Relaxed surfaces of Ba6RuO8 (I4/mmm)

Miller indices refer to the conventional cell with roughly a = 4.0 Å, c = 35.4 Å. A slab's termination, or an adsorbate's site, needn't be the most stable one. Unless it was free, the lattice is the bulk crystal's, which may come from another functional.

A (001) slab (6 Ba, 8 O and 1 Ru atoms, net moment 1.8 μB), relaxed in RPBE with the first 9 atoms held:
15
Lattice="4.0257 0 0 0 4.0257 0 0 0 31.0974" pbc="T T F"
O 0 0 6.673
Ba 2.013 2.013 6.777
Ru 0 0 8.738
O 2.013 0 8.729
O 0 2.013 8.729
Ba 2.013 2.013 10.739
O 0 0 10.854
Ba 0 0 13.585
O 2.013 2.013 13.6
O 0 0 16.303
Ba 2.013 2.013 16.345
Ba 0 0 19.199
O 2.013 2.013 19.293
O 0 0 21.781
Ba 2.013 2.013 21.92

A (001) slab with H added as an adsorbate (24 Ba, 1 H, 32 O and 4 Ru atoms, net moment 6.2 μB), relaxed in RPBE with the first 24 atoms held:
61
Lattice="8.0513 0 0 0 8.0513 0 0 0 31.0974" pbc="T T F"
Ba 2.013 2.013 6.664
Ba 6.039 2.013 6.664
Ba 2.013 6.039 6.664
Ba 6.039 6.039 6.664
O 0 0 6.799
O 4.026 0 6.799
O 0 4.026 6.799
O 4.026 4.026 6.799
O 2.013 2.013 9.299
O 6.039 2.013 9.299
O 2.013 6.039 9.299
O 6.039 6.039 9.299
Ba 0 0 9.384
Ba 4.026 0 9.384
Ba 0 4.026 9.384
Ba 4.026 4.026 9.384
O 0 0 12.248
O 4.026 0 12.248
Ba 2.013 2.013 12.235
Ba 6.039 2.013 12.235
O 0 4.026 12.248
O 4.026 4.026 12.248
Ba 2.013 6.039 12.235
Ba 6.039 6.039 12.235
Ba 0 0 14.965
Ba 4.026 0 15.007
O 2.014 2.014 14.975
O 6.038 2.014 14.975
Ba 0 4.026 15.007
Ba 4.026 4.026 14.982
O 2.014 6.038 14.975
O 6.038 6.038 14.975
O 0 0 17.656
O 4.026 0 17.729
O 0 4.026 17.729
O 4.026 4.026 17.712
Ba 2.041 2.041 17.856
Ba 6.011 2.041 17.856
Ba 2.041 6.011 17.856
Ba 6.011 6.011 17.856
Ru 0 0 19.646
O 1.992 0 19.939
Ru 4.026 0 19.865
O 6.059 0 19.939
O 0 1.992 19.939
O 4.026 2.011 19.866
Ru 0 4.026 19.865
O 2.011 4.026 19.866
Ru 4.026 4.026 19.857
O 6.04 4.026 19.866
O 4.026 6.04 19.866
O 0 6.059 19.939
Ba 2.046 2.046 21.845
Ba 6.005 2.046 21.845
Ba 2.046 6.005 21.845
Ba 6.005 6.005 21.845
O 4.026 0 21.939
O 0 4.026 21.939
O 4.026 4.026 21.959
O 0 0 22.833
H 0 0 23.805

A (001) slab (24 Ba, 32 O and 4 Ru atoms, net moment 7.1 μB), relaxed in RPBE with the first 24 atoms held:
60
Lattice="8.0513 0 0 0 8.0513 0 0 0 31.0974" pbc="T T F"
Ba 2.013 2.013 6.664
Ba 6.039 2.013 6.664
Ba 2.013 6.039 6.664
Ba 6.039 6.039 6.664
O 0 0 6.799
O 4.026 0 6.799
O 0 4.026 6.799
O 4.026 4.026 6.799
O 2.013 2.013 9.299
O 6.039 2.013 9.299
O 2.013 6.039 9.299
O 6.039 6.039 9.299
Ba 0 0 9.384
Ba 4.026 0 9.384
Ba 0 4.026 9.384
Ba 4.026 4.026 9.384
O 0 0 12.248
O 4.026 0 12.248
Ba 2.013 2.013 12.235
Ba 6.039 2.013 12.235
O 0 4.026 12.248
O 4.026 4.026 12.248
Ba 2.013 6.039 12.235
Ba 6.039 6.039 12.235
Ba 0 0 14.992
Ba 4.026 0 14.994
O 2.012 2.012 14.974
O 6.04 2.012 14.974
Ba 0 4.026 14.994
Ba 4.026 4.026 14.995
O 2.012 6.04 14.974
O 6.04 6.04 14.974
O 0 0 17.733
O 4.026 0 17.73
O 0 4.026 17.73
O 4.026 4.026 17.727
Ba 2.012 2.012 17.841
Ba 6.039 2.012 17.841
Ba 2.012 6.039 17.841
Ba 6.039 6.039 17.841
Ru 0 0 19.844
Ru 4.026 0 19.843
Ru 0 4.026 19.843
Ru 4.026 4.026 19.843
O 2.013 0 19.852
O 6.039 0 19.852
O 0 2.013 19.852
O 4.026 2.013 19.851
O 2.013 4.026 19.851
O 6.039 4.026 19.851
O 0 6.039 19.852
O 4.026 6.039 19.851
Ba 2.013 2.013 21.805
Ba 6.038 2.013 21.805
Ba 2.013 6.038 21.805
Ba 6.038 6.038 21.805
O 0 0 21.91
O 4.026 0 21.909
O 0 4.026 21.909
O 4.026 4.026 21.908

A (001) slab with CO added as an adsorbate (24 Ba, 1 C, 33 O and 4 Ru atoms, net moment 7.1 μB), relaxed in RPBE with the first 36 atoms held:
62
Lattice="8.0513 0 0 0 8.0513 0 0 0 31.0974" pbc="T T F"
O 0 0 6.673
O 4.026 0 6.673
O 0 4.026 6.673
O 4.026 4.026 6.673
Ba 2.013 2.013 6.777
Ba 6.039 2.013 6.777
Ba 2.013 6.039 6.777
Ba 6.039 6.039 6.777
Ru 0 0 8.738
O 2.013 0 8.729
Ru 4.026 0 8.738
O 6.039 0 8.729
O 0 2.013 8.729
O 4.026 2.013 8.729
Ru 0 4.026 8.738
O 2.013 4.026 8.729
Ru 4.026 4.026 8.738
O 6.039 4.026 8.729
O 0 6.039 8.729
O 4.026 6.039 8.729
Ba 2.013 2.013 10.739
Ba 6.039 2.013 10.739
Ba 2.013 6.039 10.739
Ba 6.039 6.039 10.739
O 0 0 10.854
O 4.026 0 10.854
O 0 4.026 10.854
O 4.026 4.026 10.854
Ba 0 0 13.585
Ba 4.026 0 13.585
O 2.013 2.013 13.6
O 6.039 2.013 13.6
Ba 0 4.026 13.585
Ba 4.026 4.026 13.585
O 2.013 6.039 13.6
O 6.039 6.039 13.6
O 4.075 0 16.281
O 0.045 4.026 16.285
O 4.025 4.026 16.331
O 8.049 0 16.366
Ba 2.011 2.031 16.354
Ba 6.031 2.016 16.354
Ba 2.011 6.02 16.354
Ba 6.031 6.035 16.354
Ba 8.046 0 19.097
Ba 4 0 19.179
Ba 4.025 4.026 19.172
Ba 8.048 4.026 19.245
O 2.001 1.985 19.26
O 6.036 2.033 19.274
O 6.036 6.018 19.274
O 2.001 6.066 19.26
O 4.252 0 21.71
O 0.012 0 21.762
O 0.283 4.026 21.786
O 4.039 4.026 21.832
Ba 5.89 2.002 21.989
Ba 2.055 2.108 22.018
Ba 2.055 5.943 22.018
Ba 5.89 6.05 21.989
C 7.899 0 23.139
O 0.945 0 23.784

A (001) slab (24 Ba, 32 O and 4 Ru atoms, net moment 7.1 μB), relaxed in RPBE with the first 36 atoms held:
60
Lattice="8.0513 0 0 0 8.0513 0 0 0 31.0974" pbc="T T F"
O 0 0 6.673
O 4.026 0 6.673
O 0 4.026 6.673
O 4.026 4.026 6.673
Ba 2.013 2.013 6.777
Ba 6.039 2.013 6.777
Ba 2.013 6.039 6.777
Ba 6.039 6.039 6.777
Ru 0 0 8.738
O 2.013 0 8.729
Ru 4.026 0 8.738
O 6.039 0 8.729
O 0 2.013 8.729
O 4.026 2.013 8.729
Ru 0 4.026 8.738
O 2.013 4.026 8.729
Ru 4.026 4.026 8.738
O 6.039 4.026 8.729
O 0 6.039 8.729
O 4.026 6.039 8.729
Ba 2.013 2.013 10.739
Ba 6.039 2.013 10.739
Ba 2.013 6.039 10.739
Ba 6.039 6.039 10.739
O 0 0 10.854
O 4.026 0 10.854
O 0 4.026 10.854
O 4.026 4.026 10.854
Ba 0 0 13.585
Ba 4.026 0 13.585
O 2.013 2.013 13.6
O 6.039 2.013 13.6
Ba 0 4.026 13.585
Ba 4.026 4.026 13.585
O 2.013 6.039 13.6
O 6.039 6.039 13.6
O 4.025 3.962 16.323
O 8.043 3.968 16.322
O 4.016 7.993 16.321
O 8.05 7.988 16.325
Ba 2.018 2.031 16.359
Ba 6.041 2.035 16.359
Ba 2.012 6.059 16.359
Ba 6.042 6.057 16.359
Ba 0.001 0.023 19.191
Ba 4.023 0.024 19.191
Ba 0.005 4.05 19.192
Ba 4.034 4.047 19.191
O 2.02 2.009 19.271
O 6.042 2.023 19.271
O 2.002 6.046 19.271
O 6.032 6.039 19.271
O 0.019 3.843 21.776
O 4.043 3.835 21.776
O 3.997 7.868 21.777
O 8.024 7.862 21.777
Ba 2.046 2.081 21.916
Ba 6.068 2.09 21.917
Ba 1.987 6.108 21.915
Ba 6.017 6.114 21.915
